Relaxed structures: Fm-3m NaCl(100) on Pnnm In4Se3(100)

4 cells of NaCl(100) on 1 of In4Se3(100), with [011] along [001]; the film is strained by +4.1% and −1.6% in the plane and −0.3% along its normal. The learned potential PET-MAD placed the film on the substrate, for up to three pairs of terminations. DFT then relaxed up to 6 Å on each side of the interface, with the rest of the substrate held and the rest of the film rigid, and the same atoms of each slab alone.

The interface (28 Cl, 32 In, 28 Na and 24 Se atoms), relaxed in r2SCAN+rVV10:
112
Lattice="4.0851 0 0 0 15.4445 0 0 0 56" pbc="T T F"
Se 0.017 1.39 6.843
Se 3.998 6.529 7.282
Se 4.065 11.855 7.336
In 2.03 2.575 7.93
In 1.953 8.13 7.929
In 2.807 14.406 8.126
In 2.02 10.866 8.675
In 2.531 5.054 9.177
In 2.159 1.52 10.736
Se 0.1 3.612 10.987
In 2.009 7.137 11.039
Se 0.01 13.979 11.096
Se 4.075 8.81 11.204
In 2.043 12.162 11.174
In 0 4.466 13.425
Se 2.043 1.134 13.486
Se 2.043 6.223 13.548
In 0 14.908 13.636
Se 2.043 11.251 13.693
In 0 8.864 14.11
In 0 12.554 15.098
In 0 2.89 15.731
In 0 6.58 16.719
Se 2.043 4.193 17.136
In 0 0.536 17.194
Se 2.043 9.221 17.281
Se 2.043 14.31 17.343
In 0 10.978 17.404
In 2.043 3.256 19.611
Se 0 1.499 19.734
Se 0 6.588 19.672
In 2.043 8.259 19.822
Se 0 11.915 19.879
In 2.043 14.302 20.296
In 2.043 10.613 21.285
In 2.043 4.832 21.917
In 2.043 1.142 22.905
Se 0 3.529 23.322
In 2.043 7.186 23.38
Se 0 8.857 23.529
Se 0 13.946 23.467
In 2.043 12.189 23.59
Se 2.05 1.208 25.847
In 4.084 4.35 25.872
Se 2.045 6.179 25.91
In 0.009 15 25.929
Se 2.042 11.305 26.064
In 4.042 9.027 26.385
In 4.063 12.726 27.48
In 0.012 3.186 28.458
In 0.518 6.808 28.765
In 0.023 0.502 29.428
In 0.07 10.843 29.523
Se 2.066 14.261 29.484
Se 2.057 4.337 29.715
Se 2.102 9.23 29.79
Cl 0.043 11.752 32.172
Cl 0.032 0.419 32.288
Na 2.08 13.793 32.341
Na 2.075 2.422 32.467
Na 2.089 5.956 32.541
Cl 0.05 7.834 32.637
Na 2.09 9.656 32.614
Cl 0.035 4.134 32.748
Cl 2.081 13.736 35.126
Na 0.037 0.272 35.243
Cl 2.079 2.112 35.295
Na 0.041 7.888 35.33
Cl 2.083 9.926 35.298
Na 0.04 11.805 35.258
Na 0.039 4.099 35.375
Cl 2.083 6.019 35.373
Cl 0.039 0.225 38.072
Na 2.081 2.155 38.072
Cl 0.039 4.086 38.072
Na 2.081 6.017 38.072
Cl 0.039 7.947 38.072
Na 2.081 9.878 38.072
Cl 0.039 11.808 38.072
Na 2.081 13.739 38.072
Na 0.039 0.225 40.839
Cl 2.081 2.155 40.839
Na 0.039 4.086 40.839
Cl 2.081 6.017 40.839
Na 0.039 7.947 40.839
Cl 2.081 9.878 40.839
Na 0.039 11.808 40.839
Cl 2.081 13.739 40.839
Cl 0.039 0.225 43.606
Na 2.081 2.155 43.606
Cl 0.039 4.086 43.606
Na 2.081 6.017 43.606
Cl 0.039 7.947 43.606
Na 2.081 9.878 43.606
Cl 0.039 11.808 43.606
Na 2.081 13.739 43.606
Na 0.049 0.231 46.392
Cl 2.082 2.155 46.362
Na 0.049 4.092 46.392
Cl 2.082 6.016 46.362
Na 0.049 7.953 46.392
Cl 2.082 9.877 46.362
Na 0.049 11.814 46.392
Cl 2.082 13.738 46.362
Na 2.083 2.155 49.088
Na 2.083 6.016 49.088
Na 2.083 9.877 49.088
Na 2.083 13.738 49.088
Cl 0.04 0.223 49.191
Cl 0.04 4.084 49.191
Cl 0.04 7.945 49.191
Cl 0.04 11.806 49.191

The strained slab of Fm-3m NaCl(100) alone (28 Cl and 28 Na atoms), relaxed in r2SCAN+rVV10:
56
Lattice="4.0851 0 0 0 15.4445 0 0 0 30.24" pbc="T T F"
Cl 0.029 0.212 6.772
Cl 0.034 4.076 6.767
Cl 0.038 7.939 6.773
Cl 0.02 11.797 6.78
Na 2.076 2.148 6.873
Na 2.079 6.01 6.876
Na 2.084 9.868 6.879
Na 2.066 13.729 6.877
Na 0.03 0.215 9.562
Cl 2.075 2.149 9.593
Na 0.033 4.075 9.556
Cl 2.072 6.009 9.595
Na 0.035 7.938 9.565
Cl 2.077 9.872 9.599
Na 0.031 11.802 9.564
Cl 2.073 13.735 9.599
Cl 0.034 0.221 12.354
Na 2.076 2.152 12.354
Cl 0.034 4.082 12.354
Na 2.076 6.013 12.354
Cl 0.034 7.944 12.354
Na 2.076 9.874 12.354
Cl 0.034 11.805 12.354
Na 2.076 13.735 12.354
Na 0.034 0.221 15.121
Cl 2.076 2.152 15.121
Na 0.034 4.082 15.121
Cl 2.076 6.013 15.121
Na 0.034 7.944 15.121
Cl 2.076 9.874 15.121
Na 0.034 11.805 15.121
Cl 2.076 13.735 15.121
Cl 0.034 0.221 17.888
Na 2.076 2.152 17.888
Cl 0.034 4.082 17.888
Na 2.076 6.013 17.888
Cl 0.034 7.944 17.888
Na 2.076 9.874 17.888
Cl 0.034 11.805 17.888
Na 2.076 13.735 17.888
Cl 2.077 2.151 20.644
Cl 2.077 6.013 20.644
Cl 2.077 9.874 20.644
Cl 2.077 13.735 20.644
Na 0.044 0.227 20.674
Na 0.044 4.088 20.674
Na 0.044 7.95 20.674
Na 0.044 11.811 20.674
Na 2.079 2.152 23.37
Na 2.079 6.013 23.37
Na 2.079 9.874 23.37
Na 2.079 13.735 23.37
Cl 0.035 0.219 23.473
Cl 0.035 4.08 23.473
Cl 0.035 7.941 23.473
Cl 0.035 11.802 23.473

The interface (28 Cl, 32 In, 28 Na and 24 Se atoms), relaxed in r2SCAN+rVV10:
112
Lattice="4.0851 0 0 0 15.4445 0 0 0 57.6" pbc="T T F"
In 0.001 13.409 7.089
In 4.079 6.59 8.662
Se 2.028 3.209 8.885
Se 2.044 14.851 8.899
Se 2.03 9.062 9.083
In 4.074 11.01 9.07
In 4.078 1.325 9.188
In 2.036 3.204 11.524
Se 4.08 6.543 11.588
In 2.035 8.256 11.65
Se 4.084 11.859 11.721
Se 4.079 1.42 11.841
In 2.048 14.245 11.933
In 2.043 10.613 13.123
In 2.043 4.832 13.755
In 2.043 1.142 14.743
Se 0 3.529 15.16
In 2.043 7.186 15.218
Se 0 13.946 15.306
Se 0 8.857 15.367
In 2.043 12.189 15.429
In 0 4.466 17.635
Se 2.043 1.134 17.697
Se 2.043 6.223 17.758
In 0 14.908 17.846
Se 2.043 11.251 17.904
In 0 8.864 18.321
In 0 12.554 19.309
In 0 2.89 19.941
In 0 6.58 20.929
Se 2.043 4.193 21.346
In 0 0.536 21.404
Se 2.043 9.221 21.492
In 0 10.978 21.615
Se 2.043 14.31 21.553
In 2.043 3.256 23.821
Se 0 1.499 23.945
Se 0 6.588 23.883
In 2.043 8.259 24.032
Se 0 11.915 24.09
In 2.043 14.302 24.507
In 2.043 10.613 25.495
In 2.043 4.832 26.127
In 2.03 0.805 27.308
Se 4.084 3.563 27.498
In 2.038 7.235 27.541
Se 4.08 8.904 27.633
In 2.034 12.15 27.801
Se 4.078 13.911 27.755
In 4.079 4.739 29.878
Se 2.036 6.37 30.172
Se 2.034 11.317 30.299
In 4.077 9.224 30.559
In 4.076 13.527 30.714
Se 2.031 0.658 30.776
In 4.074 2.255 31.059
Na 2.027 0.207 33.821
Cl 4.069 2.306 33.786
Cl 4.068 6.128 33.8
Na 2.026 8.077 33.752
Na 2.026 4.336 33.89
Cl 4.068 10.014 33.899
Na 2.026 11.88 33.853
Cl 4.069 13.819 33.996
Cl 2.025 0.359 36.611
Cl 2.024 4.175 36.613
Na 4.067 6.15 36.606
Cl 2.025 8.036 36.606
Na 4.067 9.977 36.635
Na 4.067 2.25 36.665
Cl 2.025 11.904 36.663
Na 4.067 13.815 36.684
Na 2.025 0.326 39.409
Cl 4.067 2.256 39.409
Na 2.025 4.187 39.409
Cl 4.067 6.117 39.409
Na 2.025 8.048 39.409
Cl 4.067 9.978 39.409
Na 2.025 11.909 39.409
Cl 4.067 13.839 39.409
Cl 2.025 0.326 42.177
Na 4.067 2.256 42.177
Cl 2.025 4.187 42.177
Na 4.067 6.117 42.177
Cl 2.025 8.048 42.177
Na 4.067 9.978 42.177
Cl 2.025 11.909 42.177
Na 4.067 13.839 42.177
Na 2.025 0.326 44.944
Cl 4.067 2.256 44.944
Na 2.025 4.187 44.944
Cl 4.067 6.117 44.944
Na 2.025 8.048 44.944
Cl 4.067 9.978 44.944
Na 2.025 11.909 44.944
Cl 4.067 13.839 44.944
Cl 2.025 0.325 47.699
Na 4.077 2.262 47.729
Cl 2.025 4.186 47.699
Na 4.077 6.123 47.729
Cl 2.025 8.047 47.699
Na 4.077 9.984 47.729
Cl 2.025 11.909 47.699
Na 4.077 13.845 47.729
Na 2.027 0.325 50.426
Na 2.027 4.186 50.426
Na 2.027 8.047 50.426
Na 2.027 11.909 50.426
Cl 4.068 2.254 50.529
Cl 4.068 6.115 50.529
Cl 4.068 9.976 50.529
Cl 4.068 13.837 50.529

The interface (28 Cl, 32 In, 28 Na and 24 Se atoms), relaxed in r2SCAN+rVV10:
112
Lattice="4.0851 0 0 0 15.4445 0 0 0 57.6" pbc="T T F"
In 4.083 2.963 7.165
In 0.004 6.456 8.478
In 4.072 0.345 8.862
Se 2.039 4.082 8.965
Se 2.059 9.951 9.018
Se 2.018 13.797 9.149
In 0.016 11.685 9.565
Se 0.003 6.847 11.368
In 2.045 8.531 11.377
Se 4.079 1.472 11.507
In 2.037 3.255 11.454
Se 4.083 12.156 12.127
In 2.038 14.531 12.149
In 2.043 10.613 13.18
In 2.043 4.832 13.813
In 2.043 1.142 14.801
Se 0 3.529 15.218
In 2.043 7.186 15.275
Se 0 8.857 15.425
Se 0 13.946 15.363
In 2.043 12.189 15.486
In 0 4.466 17.692
Se 2.043 1.134 17.754
Se 2.043 6.223 17.816
In 0 14.908 17.903
Se 2.043 11.251 17.961
In 0 8.864 18.378
In 0 12.554 19.366
In 0 2.89 19.998
In 0 6.58 20.987
Se 2.043 4.193 21.404
In 0 0.536 21.461
Se 2.043 9.221 21.549
Se 2.043 14.31 21.611
In 0 10.978 21.672
In 2.043 3.256 23.879
Se 0 6.588 23.94
Se 0 1.499 24.002
In 2.043 8.259 24.089
Se 0 11.915 24.147
In 2.043 14.302 24.564
In 2.043 10.613 25.552
In 2.043 4.832 26.185
In 2.035 1.32 27.151
Se 4.082 3.533 27.532
In 2.033 7.149 27.716
Se 4.076 8.843 27.728
In 2.031 12.357 27.741
Se 4.074 14.104 27.86
Se 2.024 11.098 30.198
In 4.074 4.134 30.341
Se 2.033 6.317 30.295
In 4.069 15.199 30.425
Se 2.026 1.341 30.487
In 4.073 8.407 30.684
In 4.066 12.522 31.059
Na 1.995 2.106 33.616
Na 1.992 5.864 33.721
Na 1.991 9.609 33.713
Cl 4.042 11.722 33.654
Cl 4.04 0.126 33.819
Cl 4.034 3.986 33.831
Cl 4.032 7.778 33.928
Na 1.998 13.794 33.914
Cl 1.991 2.055 36.547
Cl 1.991 9.825 36.514
Na 4.034 0.197 36.586
Na 4.033 3.997 36.559
Cl 1.99 5.92 36.591
Na 4.032 7.813 36.614
Na 4.034 11.704 36.606
Cl 1.992 13.625 36.578
Cl 4.033 0.136 39.348
Na 1.991 2.067 39.348
Cl 4.033 3.997 39.348
Na 1.991 5.928 39.348
Cl 4.033 7.859 39.348
Na 1.991 9.789 39.348
Cl 4.033 11.72 39.348
Na 1.991 13.65 39.348
Na 4.033 0.136 42.115
Cl 1.991 2.067 42.115
Na 4.033 3.997 42.115
Cl 1.991 5.928 42.115
Na 4.033 7.859 42.115
Cl 1.991 9.789 42.115
Na 4.033 11.72 42.115
Cl 1.991 13.65 42.115
Cl 4.033 0.136 44.882
Na 1.991 2.067 44.882
Cl 4.033 3.997 44.882
Na 1.991 5.928 44.882
Cl 4.033 7.859 44.882
Na 1.991 9.789 44.882
Cl 4.033 11.72 44.882
Na 1.991 13.65 44.882
Cl 1.991 2.067 47.638
Cl 1.991 5.928 47.638
Cl 1.991 9.789 47.638
Cl 1.991 13.65 47.638
Na 4.043 0.142 47.668
Na 4.043 4.004 47.668
Na 4.043 7.865 47.668
Na 4.043 11.726 47.668
Na 1.993 2.067 50.364
Na 1.993 5.928 50.364
Na 1.993 9.789 50.364
Na 1.993 13.65 50.364
Cl 4.034 0.134 50.467
Cl 4.034 3.995 50.467
Cl 4.034 7.856 50.467
Cl 4.034 11.718 50.467
